Relaxed structures from a DFT study of SiH2(NEt2)2 adsorbed on bare TiN(100)

They can include metastable forms and reference structures, such as a clean host or a free molecule. Learned potentials proposed many of the starting structures, and made any amorphous part.

A slab (C8H22N82SiTi80), relaxed in r2SCAN+rVV10 with the first 80 atoms held:
193
Lattice="13.3585 0 0 0 13.3585 0 0 0 30" pbc="T T F"
N 0 0 5
N 6.679 0 5
Ti 4.676 0.668 5
Ti 11.355 0.668 5
N 2.672 1.336 5
N 9.351 1.336 5
Ti 0.668 2.004 5
Ti 7.347 2.004 5
N 5.343 2.672 5
N 12.023 2.672 5
Ti 3.34 3.34 5
Ti 10.019 3.34 5
N 1.336 4.008 5
N 8.015 4.008 5
Ti 6.011 4.676 5
Ti 12.691 4.676 5
N 4.008 5.343 5
N 10.687 5.343 5
Ti 2.004 6.011 5
Ti 8.683 6.011 5
N 0 6.679 5
N 6.679 6.679 5
Ti 4.676 7.347 5
Ti 11.355 7.347 5
N 2.672 8.015 5
N 9.351 8.015 5
Ti 0.668 8.683 5
Ti 7.347 8.683 5
N 5.343 9.351 5
N 12.023 9.351 5
Ti 3.34 10.019 5
Ti 10.019 10.019 5
N 1.336 10.687 5
N 8.015 10.687 5
Ti 6.011 11.355 5
Ti 12.691 11.355 5
N 4.008 12.023 5
N 10.687 12.023 5
Ti 2.004 12.691 5
Ti 8.683 12.691 5
Ti 0 0 7.112
Ti 6.679 0 7.112
N 4.676 0.668 7.112
N 11.355 0.668 7.112
Ti 2.672 1.336 7.112
Ti 9.351 1.336 7.112
N 0.668 2.004 7.112
N 7.347 2.004 7.112
Ti 5.343 2.672 7.112
Ti 12.023 2.672 7.112
N 3.34 3.34 7.112
N 10.019 3.34 7.112
Ti 1.336 4.008 7.112
Ti 8.015 4.008 7.112
N 6.011 4.676 7.112
N 12.691 4.676 7.112
Ti 4.008 5.343 7.112
Ti 10.687 5.343 7.112
N 2.004 6.011 7.112
N 8.683 6.011 7.112
Ti 0 6.679 7.112
Ti 6.679 6.679 7.112
N 4.676 7.347 7.112
N 11.355 7.347 7.112
Ti 2.672 8.015 7.112
Ti 9.351 8.015 7.112
N 0.668 8.683 7.112
N 7.347 8.683 7.112
Ti 5.343 9.351 7.112
Ti 12.023 9.351 7.112
N 3.34 10.019 7.112
N 10.019 10.019 7.112
Ti 1.336 10.687 7.112
Ti 8.015 10.687 7.112
N 6.011 11.355 7.112
N 12.691 11.355 7.112
Ti 4.008 12.023 7.112
Ti 10.687 12.023 7.112
N 2.004 12.691 7.112
N 8.683 12.691 7.112
N 0.002 0 9.238
N 6.681 0.001 9.239
Ti 4.678 0.677 9.229
Ti 11.359 0.664 9.217
N 2.673 1.337 9.24
N 9.351 1.335 9.237
Ti 0.671 2.003 9.215
Ti 7.34 2.023 9.241
N 5.345 2.674 9.239
N 12.024 2.671 9.235
Ti 10.01 3.344 9.234
Ti 3.359 3.352 9.24
N 1.336 4.006 9.237
N 8.015 4.007 9.248
Ti 6.012 4.676 9.247
Ti 12.688 4.677 9.213
N 4.008 5.344 9.249
N 10.686 5.345 9.235
Ti 2.014 6.008 9.234
Ti 8.667 5.998 9.242
N -0.001 6.681 9.237
N 6.679 6.678 9.242
Ti 4.682 7.327 9.24
Ti 11.351 7.346 9.218
N 2.671 8.016 9.24
N 9.35 8.015 9.239
Ti 0.663 8.688 9.216
Ti 7.344 8.675 9.229
N 5.342 9.35 9.239
N 12.021 9.351 9.238
Ti 3.338 10.02 9.215
Ti 10.022 10.023 9.215
N 1.335 10.686 9.237
N 8.015 10.687 9.236
Ti 6.011 11.355 9.209
Ti 12.691 11.356 9.221
N 4.008 12.023 9.236
N 10.688 12.024 9.238
Ti 2.001 12.687 9.216
Ti 8.685 12.691 9.215
Ti 0.001 0.002 11.23
Ti 2.658 1.328 11.229
Ti 9.358 1.312 11.229
Ti 12.017 2.671 11.225
Ti 1.316 3.99 11.231
Ti 10.703 5.36 11.241
Ti 0.008 6.68 11.228
Ti 2.664 8.039 11.229
Ti 9.364 8.026 11.227
Ti 12.022 9.35 11.23
Ti 5.331 9.368 11.229
Ti 1.337 10.689 11.23
Ti 8.013 10.676 11.229
Ti 4.009 12.034 11.229
Ti 10.686 12.022 11.23
Ti 6.692 13.341 11.229
Ti 5.318 2.587 11.284
Ti 8.134 3.971 11.31
Ti 3.892 5.38 11.314
Ti 6.709 6.765 11.287
N 4.671 0.653 11.41
N 11.36 0.658 11.388
N 0.665 1.999 11.389
N 7.362 1.987 11.366
N 3.32 3.335 11.364
N 10.047 3.328 11.393
N 6.016 4.676 11.37
N 12.691 4.675 11.385
N 1.979 6.025 11.403
N 8.696 6.018 11.358
N 4.663 7.363 11.364
N 11.357 7.355 11.388
N 0.663 8.694 11.388
N 7.352 8.7 11.411
N 3.337 10.025 11.389
N 10.025 10.022 11.387
N 6.011 11.355 11.383
N 12.691 11.355 11.386
N 1.998 12.689 11.387
N 8.686 12.684 11.389
Si 6.014 4.669 13.121
H 5.509 3.155 13.183
H 6.513 6.188 13.204
H 10.103 5.993 13.539
H 9.573 2.135 13.688
H 1.687 4.949 13.68
N 4.39 5.186 13.741
H 7.029 2.127 13.842
H 3.617 3.255 13.827
N 7.631 4.126 13.772
H 4.847 7.216 13.816
H 10.337 4.268 13.898
C 9.917 5.2 14.271
C 7.641 2.798 14.438
C 3.566 4.16 14.427
C 4.282 6.498 14.408
H 3.236 6.823 14.369
H 7.977 6.085 14.45
C 9.009 2.162 14.627
C 2.106 4.546 14.609
C 8.417 5.095 14.576
H 1.53 3.665 14.9
H 8.88 1.137 14.981
H 10.468 5.482 15.173
H 9.627 2.69 15.355
H 7.162 2.891 15.425
H 4 3.919 15.407
H 1.958 5.306 15.379
H 8.289 4.825 15.633
C 4.785 6.512 15.845
H 5.824 6.172 15.888
H 4.747 7.528 16.245
H 4.192 5.875 16.504

A slab (C8H22N82SiTi80), relaxed in r2SCAN+rVV10 with the first 80 atoms held:
193
Lattice="13.3585 0 0 0 13.3585 0 0 0 30" pbc="T T F"
N 0 0 5
N 6.679 0 5
Ti 4.676 0.668 5
Ti 11.355 0.668 5
N 2.672 1.336 5
N 9.351 1.336 5
Ti 0.668 2.004 5
Ti 7.347 2.004 5
N 5.343 2.672 5
N 12.023 2.672 5
Ti 3.34 3.34 5
Ti 10.019 3.34 5
N 1.336 4.008 5
N 8.015 4.008 5
Ti 6.011 4.676 5
Ti 12.691 4.676 5
N 4.008 5.343 5
N 10.687 5.343 5
Ti 2.004 6.011 5
Ti 8.683 6.011 5
N 0 6.679 5
N 6.679 6.679 5
Ti 4.676 7.347 5
Ti 11.355 7.347 5
N 2.672 8.015 5
N 9.351 8.015 5
Ti 0.668 8.683 5
Ti 7.347 8.683 5
N 5.343 9.351 5
N 12.023 9.351 5
Ti 3.34 10.019 5
Ti 10.019 10.019 5
N 1.336 10.687 5
N 8.015 10.687 5
Ti 6.011 11.355 5
Ti 12.691 11.355 5
N 4.008 12.023 5
N 10.687 12.023 5
Ti 2.004 12.691 5
Ti 8.683 12.691 5
Ti 0 0 7.112
Ti 6.679 0 7.112
N 4.676 0.668 7.112
N 11.355 0.668 7.112
Ti 2.672 1.336 7.112
Ti 9.351 1.336 7.112
N 0.668 2.004 7.112
N 7.347 2.004 7.112
Ti 5.343 2.672 7.112
Ti 12.023 2.672 7.112
N 3.34 3.34 7.112
N 10.019 3.34 7.112
Ti 1.336 4.008 7.112
Ti 8.015 4.008 7.112
N 6.011 4.676 7.112
N 12.691 4.676 7.112
Ti 4.008 5.343 7.112
Ti 10.687 5.343 7.112
N 2.004 6.011 7.112
N 8.683 6.011 7.112
Ti 0 6.679 7.112
Ti 6.679 6.679 7.112
N 4.676 7.347 7.112
N 11.355 7.347 7.112
Ti 2.672 8.015 7.112
Ti 9.351 8.015 7.112
N 0.668 8.683 7.112
N 7.347 8.683 7.112
Ti 5.343 9.351 7.112
Ti 12.023 9.351 7.112
N 3.34 10.019 7.112
N 10.019 10.019 7.112
Ti 1.336 10.687 7.112
Ti 8.015 10.687 7.112
N 6.011 11.355 7.112
N 12.691 11.355 7.112
Ti 4.008 12.023 7.112
Ti 10.687 12.023 7.112
N 2.004 12.691 7.112
N 8.683 12.691 7.112
N 0.001 -0.001 9.238
N 6.68 0 9.238
Ti 4.676 0.677 9.234
Ti 11.359 0.665 9.216
N 2.67 1.336 9.238
N 9.351 1.336 9.239
Ti 0.668 2.002 9.216
Ti 7.338 2.021 9.235
N 5.343 2.672 9.246
N 12.023 2.672 9.236
Ti 3.358 3.349 9.237
Ti 10.01 3.342 9.229
N 1.337 4.007 9.239
N 8.013 4.008 9.24
Ti 12.691 4.676 9.208
N 4.01 5.344 9.242
N 10.685 5.345 9.24
Ti 2.013 6.01 9.23
Ti 8.663 6.004 9.241
N 0 6.68 9.237
N 6.68 6.678 9.25
Ti 4.688 7.329 9.241
Ti 11.353 7.35 9.217
N 2.673 8.015 9.24
N 9.352 8.014 9.236
Ti 0.664 8.686 9.216
Ti 7.347 8.671 9.233
N 5.342 9.35 9.239
N 12.022 9.351 9.238
Ti 3.336 10.018 9.214
Ti 10.022 10.022 9.218
N 1.335 10.686 9.238
N 8.015 10.687 9.236
Ti 6.01 11.354 9.208
Ti 12.691 11.355 9.222
N 4.006 12.022 9.238
N 10.688 12.024 9.238
Ti 2 12.686 9.217
Ti 8.686 12.692 9.214
Ti 6.011 4.677 9.251
Ti -0.001 0.002 11.23
Ti 2.652 1.329 11.229
Ti 9.361 1.32 11.228
Ti 12.012 2.674 11.229
Ti 1.319 3.996 11.228
Ti 10.703 5.355 11.229
Ti 0.011 6.678 11.23
Ti 2.663 8.03 11.23
Ti 9.374 8.023 11.232
Ti 12.024 9.35 11.231
Ti 5.325 9.369 11.229
Ti 1.338 10.687 11.231
Ti 8.014 10.68 11.226
Ti 4.008 12.034 11.231
Ti 10.684 12.022 11.231
Ti 6.694 13.339 11.227
Ti 5.308 2.564 11.297
Ti 8.095 3.975 11.288
Ti 3.924 5.373 11.289
Ti 6.722 6.785 11.316
N 4.668 0.646 11.416
N 11.357 0.661 11.387
N 0.663 2.002 11.389
N 7.352 1.985 11.352
N 3.325 3.329 11.354
N 10.034 3.334 11.41
N 6.008 4.673 11.382
N 12.691 4.675 11.382
N 1.988 6.017 11.411
N 8.7 6.021 11.364
N 11.361 7.35 11.39
N 4.671 7.366 11.364
N 0.666 8.69 11.388
N 7.351 8.709 11.399
N 3.336 10.023 11.389
N 10.027 10.024 11.388
N 6.011 11.355 11.382
N 12.69 11.355 11.386
N 1.994 12.687 11.388
N 8.686 12.687 11.389
Si 6.007 4.664 13.144
H 7.516 4.126 13.196
H 4.494 5.187 13.225
H 8.435 8.274 13.591
H 7.234 1.927 13.678
N 6.595 6.283 13.731
N 5.479 3.069 13.791
H 3.448 3.522 13.798
H 8.594 5.706 13.833
H 4.694 7.128 13.834
H 3.819 1.818 13.987
H 5.992 8.227 14.242
C 4.117 2.829 14.305
C 6.471 2.167 14.421
C 7.914 6.33 14.408
C 5.634 7.199 14.379
C 8.511 7.723 14.535
H 5.953 1.229 14.653
H 9.564 7.646 14.814
H 8.011 8.334 15.29
H 7.771 3.582 15.406
H 7.838 5.885 15.409
C 7.163 2.714 15.665
C 3.915 2.942 15.809
C 5.392 6.923 15.855
H 2.853 2.818 16.032
H 5.077 5.888 16.002
H 7.832 1.955 16.078
H 4.223 3.921 16.182
H 4.598 7.572 16.228
H 4.458 2.176 16.364
H 6.463 3.009 16.444
H 6.277 7.096 16.468

The free adsorbate (C8H22N2Si), relaxed in r2SCAN+rVV10:
33
C8H22N2Si
Si -0.013 0.006 -1.446
H 1.164 -0.386 -2.26
H -1.218 0.407 -2.216
C 0.728 -2.531 1.29
C 0.492 -2.437 -0.213
N -0.477 -1.425 -0.613
C -1.815 -1.557 -0.052
C -2.491 -2.88 -0.389
H 1.038 -1.566 1.696
H -0.172 -2.844 1.821
H 1.509 -3.262 1.506
H 1.435 -2.206 -0.715
H 0.184 -3.421 -0.589
H -1.804 -1.424 1.04
H -2.421 -0.738 -0.45
H -1.974 -3.727 0.065
H -2.513 -3.035 -1.469
H -3.516 -2.885 -0.016
C 2.04 1.585 1.334
C 1.839 1.642 -0.177
N 0.465 1.432 -0.614
C -0.527 2.356 -0.081
C -0.246 3.815 -0.416
H 1.67 0.642 1.74
H 1.516 2.396 1.841
H 3.1 1.674 1.579
H 2.211 2.604 -0.551
H 2.457 0.876 -0.653
H -1.497 2.075 -0.502
H -0.627 2.247 1.009
H -0.145 3.948 -1.495
H -1.064 4.446 -0.063
H 0.67 4.171 0.057

A slab (C8H22N82SiTi80), relaxed in rev-vdW-DF2 with the first 80 atoms held:
193
Lattice="13.3772 0 0 0 13.3772 0 0 0 30.042" pbc="T T F"
N 0 0 5.007
N 6.688 0 5.007
Ti 4.683 0.669 5.007
Ti 11.371 0.669 5.007
N 2.676 1.338 5.007
N 9.364 1.338 5.007
Ti 0.669 2.007 5.007
Ti 7.357 2.007 5.007
N 5.351 2.676 5.007
N 12.04 2.676 5.007
Ti 3.345 3.345 5.007
Ti 10.033 3.345 5.007
N 1.338 4.014 5.007
N 8.026 4.014 5.007
Ti 6.019 4.683 5.007
Ti 12.709 4.683 5.007
N 4.014 5.351 5.007
N 10.702 5.351 5.007
Ti 2.007 6.019 5.007
Ti 8.695 6.019 5.007
N 0 6.688 5.007
N 6.688 6.688 5.007
Ti 4.683 7.357 5.007
Ti 11.371 7.357 5.007
N 2.676 8.026 5.007
N 9.364 8.026 5.007
Ti 0.669 8.695 5.007
Ti 7.357 8.695 5.007
N 5.351 9.364 5.007
N 12.04 9.364 5.007
Ti 3.345 10.033 5.007
Ti 10.033 10.033 5.007
N 1.338 10.702 5.007
N 8.026 10.702 5.007
Ti 6.019 11.371 5.007
Ti 12.709 11.371 5.007
N 4.014 12.04 5.007
N 10.702 12.04 5.007
Ti 2.007 12.709 5.007
Ti 8.695 12.709 5.007
Ti 0 0 7.122
Ti 6.688 0 7.122
N 4.683 0.669 7.122
N 11.371 0.669 7.122
Ti 2.676 1.338 7.122
Ti 9.364 1.338 7.122
N 0.669 2.007 7.122
N 7.357 2.007 7.122
Ti 5.351 2.676 7.122
Ti 12.04 2.676 7.122
N 3.345 3.345 7.122
N 10.033 3.345 7.122
Ti 1.338 4.014 7.122
Ti 8.026 4.014 7.122
N 6.019 4.683 7.122
N 12.709 4.683 7.122
Ti 4.014 5.351 7.122
Ti 10.702 5.351 7.122
N 2.007 6.019 7.122
N 8.695 6.019 7.122
Ti 0 6.688 7.122
Ti 6.688 6.688 7.122
N 4.683 7.357 7.122
N 11.371 7.357 7.122
Ti 2.676 8.026 7.122
Ti 9.364 8.026 7.122
N 0.669 8.695 7.122
N 7.357 8.695 7.122
Ti 5.351 9.364 7.122
Ti 12.04 9.364 7.122
N 3.345 10.033 7.122
N 10.033 10.033 7.122
Ti 1.338 10.702 7.122
Ti 8.026 10.702 7.122
N 6.019 11.371 7.122
N 12.709 11.371 7.122
Ti 4.014 12.04 7.122
Ti 10.702 12.04 7.122
N 2.007 12.709 7.122
N 8.695 12.709 7.122
Ti 4.683 0.67 9.225
Ti 0.665 1.996 9.242
Ti 7.353 2.009 9.226
N 12.038 2.675 9.247
Ti 3.349 3.349 9.226
Ti 10.031 3.343 9.225
N 1.339 4.013 9.249
Ti 6.02 4.682 9.231
Ti 12.709 4.681 9.221
N 10.702 5.351 9.25
Ti 2.011 6.021 9.223
Ti 8.692 6.016 9.227
Ti 4.686 7.355 9.226
Ti 11.372 7.369 9.242
N 9.363 8.026 9.248
Ti 7.359 8.693 9.226
Ti 3.336 10.036 9.239
Ti 6.02 11.371 9.219
Ti 8.704 12.706 9.238
N 0 0 9.259
N 6.69 0 9.25
Ti 11.383 0.652 9.251
N 2.677 1.338 9.252
N 9.365 1.337 9.253
N 5.35 2.676 9.252
N 8.026 4.012 9.252
N 4.014 5.352 9.251
N 0.002 6.689 9.252
N 6.69 6.688 9.252
N 2.675 8.027 9.253
Ti 0.657 8.714 9.251
N 5.351 9.364 9.251
N 12.039 9.365 9.259
Ti 10.052 10.04 9.251
N 1.336 10.702 9.254
N 8.028 10.7 9.253
Ti 12.709 11.371 9.266
N 4.012 12.041 9.253
N 10.703 12.039 9.252
Ti 1.986 12.701 9.251
Ti 2.698 1.345 11.243
Ti 9.356 1.352 11.244
Ti 5.353 2.675 11.246
Ti 12.023 2.696 11.243
Ti 1.341 4.007 11.242
Ti 8.029 4.013 11.246
Ti 4.013 5.351 11.246
Ti 10.703 5.356 11.242
Ti 0.018 6.669 11.243
Ti 6.687 6.69 11.246
Ti 2.685 8.011 11.244
Ti 9.341 8.018 11.244
Ti 5.342 9.365 11.245
Ti 8.009 10.69 11.244
Ti 4.031 12.051 11.244
Ti 6.698 13.376 11.245
Ti 0.029 0.11 11.324
Ti 11.997 9.258 11.324
Ti 1.421 10.675 11.301
Ti 10.621 12.066 11.299
N 4.688 0.672 11.403
N 11.364 0.688 11.38
N 0.683 2.03 11.414
N 7.356 2.013 11.401
N 3.354 3.348 11.402
N 10.029 3.348 11.403
N 6.021 4.682 11.401
N 12.71 4.682 11.398
N 2.011 6.017 11.403
N 8.687 6.015 11.402
N 11.366 7.331 11.414
N 4.685 7.351 11.402
N 0.674 8.678 11.379
N 7.352 8.692 11.403
N 3.361 10.028 11.424
N 10.016 10.022 11.381
N 6.02 11.371 11.398
N 12.711 11.37 11.394
N 2.022 12.72 11.379
N 8.68 12.713 11.424
Si 12.708 11.371 13.165
H 11.183 11.878 13.219
H 0.856 10.865 13.253
H 12.881 2.363 13.618
H 10.232 7.767 13.624
H 0.669 8.906 13.844
N 12.13 9.741 13.768
H 1.877 12.545 13.849
N 13.22 13.023 13.768
H 11.259 0.371 13.881
H 10.124 10.331 13.882
H 1.517 0.86 14.178
H 12.746 7.768 14.18
C 13.095 8.798 14.379
C 1.179 13.203 14.381
C 12.187 0.469 14.455
C 10.811 9.7 14.457
C 12.532 1.95 14.58
C 10.203 8.307 14.586
H 11.64 2.509 14.9
H 9.156 8.392 14.91
H 13.331 2.148 15.311
H 10.729 7.671 15.315
H 11.986 0.059 15.463
H 10.896 10.152 15.463
C 13.328 8.977 15.877
C 1.256 12.927 15.88
H 0.298 9.996 16.102
H 0.919 11.906 16.11
H 0.73 8.276 16.213
H 2.3 13.019 16.216
H 0.653 0.248 16.477
H 12.428 8.787 16.478

A slab (C8H22N82SiTi80), relaxed in vdW-DF2 with the first 80 atoms held:
193
Lattice="13.6898 0 0 0 13.6898 0 0 0 30.744" pbc="T T F"
N 0 0 5.124
N 6.845 0 5.124
Ti 4.792 0.685 5.124
Ti 11.637 0.685 5.124
N 2.738 1.369 5.124
N 9.583 1.369 5.124
Ti 0.685 2.054 5.124
Ti 7.529 2.054 5.124
N 5.476 2.738 5.124
N 12.321 2.738 5.124
Ti 3.423 3.423 5.124
Ti 10.268 3.423 5.124
N 1.369 4.107 5.124
N 8.214 4.107 5.124
Ti 6.16 4.792 5.124
Ti 13.006 4.792 5.124
N 4.107 5.476 5.124
N 10.952 5.476 5.124
Ti 2.054 6.16 5.124
Ti 8.898 6.16 5.124
N 0 6.845 5.124
N 6.845 6.845 5.124
Ti 4.792 7.529 5.124
Ti 11.637 7.529 5.124
N 2.738 8.214 5.124
N 9.583 8.214 5.124
Ti 0.685 8.898 5.124
Ti 7.529 8.898 5.124
N 5.476 9.583 5.124
N 12.321 9.583 5.124
Ti 3.423 10.268 5.124
Ti 10.268 10.268 5.124
N 1.369 10.952 5.124
N 8.214 10.952 5.124
Ti 6.16 11.637 5.124
Ti 13.006 11.637 5.124
N 4.107 12.321 5.124
N 10.952 12.321 5.124
Ti 2.054 13.006 5.124
Ti 8.898 13.006 5.124
Ti 0 0 7.288
Ti 6.845 0 7.288
N 4.792 0.685 7.288
N 11.637 0.685 7.288
Ti 2.738 1.369 7.288
Ti 9.583 1.369 7.288
N 0.685 2.054 7.288
N 7.529 2.054 7.288
Ti 5.476 2.738 7.288
Ti 12.321 2.738 7.288
N 3.423 3.423 7.288
N 10.268 3.423 7.288
Ti 1.369 4.107 7.288
Ti 8.214 4.107 7.288
N 6.16 4.792 7.288
N 13.006 4.792 7.288
Ti 4.107 5.476 7.288
Ti 10.952 5.476 7.288
N 2.054 6.16 7.288
N 8.898 6.16 7.288
Ti 0 6.845 7.288
Ti 6.845 6.845 7.288
N 4.792 7.529 7.288
N 11.637 7.529 7.288
Ti 2.738 8.214 7.288
Ti 9.583 8.214 7.288
N 0.685 8.898 7.288
N 7.529 8.898 7.288
Ti 5.476 9.583 7.288
Ti 12.321 9.583 7.288
N 3.423 10.268 7.288
N 10.268 10.268 7.288
Ti 1.369 10.952 7.288
Ti 8.214 10.952 7.288
N 6.16 11.637 7.288
N 13.006 11.637 7.288
Ti 4.107 12.321 7.288
Ti 10.952 12.321 7.288
N 2.054 13.006 7.288
N 8.898 13.006 7.288
Ti 4.795 0.687 9.441
Ti 7.524 2.058 9.442
Ti 3.429 3.428 9.442
Ti 10.264 3.422 9.44
Ti 13.006 4.791 9.434
Ti 2.059 6.161 9.439
Ti 8.893 6.155 9.443
Ti 4.797 7.526 9.443
Ti 7.528 8.895 9.442
Ti 6.161 11.636 9.434
N 0.001 0 9.49
N 6.847 0 9.478
Ti 11.653 0.659 9.478
N 2.741 1.369 9.479
N 9.584 1.369 9.481
Ti 0.682 2.042 9.459
N 5.476 2.739 9.479
N 12.319 2.739 9.474
N 1.371 4.107 9.477
N 8.213 4.106 9.479
Ti 6.161 4.791 9.45
N 4.108 5.477 9.478
N 10.951 5.476 9.477
N 0.002 6.845 9.479
N 6.845 6.844 9.478
Ti 11.637 7.542 9.459
N 2.737 8.214 9.481
N 9.58 8.214 9.474
Ti 0.668 8.925 9.479
N 5.475 9.583 9.479
N 12.32 9.583 9.49
Ti 3.412 10.269 9.456
Ti 10.295 10.279 9.478
N 1.367 10.952 9.485
N 8.215 10.95 9.481
Ti 13.006 11.636 9.509
N 4.106 12.323 9.481
N 10.954 12.321 9.485
Ti 2.025 12.993 9.479
Ti 8.909 13.004 9.456
Ti 6.86 -0.001 11.515
Ti 2.775 1.377 11.511
Ti 9.573 1.393 11.513
Ti 5.482 2.737 11.517
Ti 12.293 2.773 11.508
Ti 1.371 4.092 11.512
Ti 8.218 4.11 11.518
Ti 4.104 5.473 11.517
Ti 10.954 5.49 11.512
Ti 0.029 6.812 11.511
Ti 6.839 6.845 11.517
Ti 2.749 8.188 11.513
Ti 9.545 8.204 11.509
Ti 5.462 9.585 11.516
Ti 8.187 10.934 11.513
Ti 4.136 12.339 11.513
Ti 0.034 0.138 11.603
N 11.629 0.711 11.637
N 0.691 8.873 11.634
Ti 12.269 9.451 11.603
N 10.245 10.252 11.637
Ti 1.473 10.92 11.581
Ti 10.851 12.352 11.582
N 2.075 13.021 11.634
N 4.799 0.688 11.659
N 0.698 2.078 11.676
N 7.529 2.062 11.656
N 3.434 3.425 11.656
N 10.263 3.428 11.658
N 6.161 4.791 11.655
N 13.006 4.792 11.653
N 2.058 6.155 11.658
N 8.887 6.158 11.657
N 4.792 7.521 11.657
N 11.629 7.504 11.676
N 7.522 8.895 11.659
N 3.438 10.261 11.683
N 6.161 11.636 11.653
N 13.011 11.635 11.692
N 8.886 13.011 11.683
H 0.834 11.132 13.545
Si 13.009 11.636 13.48
H 11.494 12.14 13.513
H 13.115 2.365 14.058
H 10.445 8.036 14.06
N 12.431 10 14.129
N 13.527 13.292 14.128
H 0.663 9.149 14.219
H 1.886 12.821 14.216
H 11.558 0.336 14.277
H 10.416 10.593 14.279
H 1.525 0.803 14.576
H 13.061 8.028 14.579
C 12.48 0.421 14.845
C 13.414 9.051 14.756
C 11.103 9.972 14.846
C 1.193 13.463 14.753
C 12.817 1.914 15.01
C 10.477 8.576 15.012
H 11.933 2.441 15.377
H 9.454 8.684 15.38
H 13.629 2.093 15.717
H 11.021 7.946 15.719
H 11.207 10.433 15.838
H 12.287 13.681 15.837
C 13.67 9.243 16.263
C 1.285 13.157 16.261
H 0.327 10.255 16.477
H 0.956 12.139 16.477
H 0.759 8.547 16.585
H 2.326 13.248 16.581
H 0.69 0.15 16.869
H 12.784 9.054 16.871
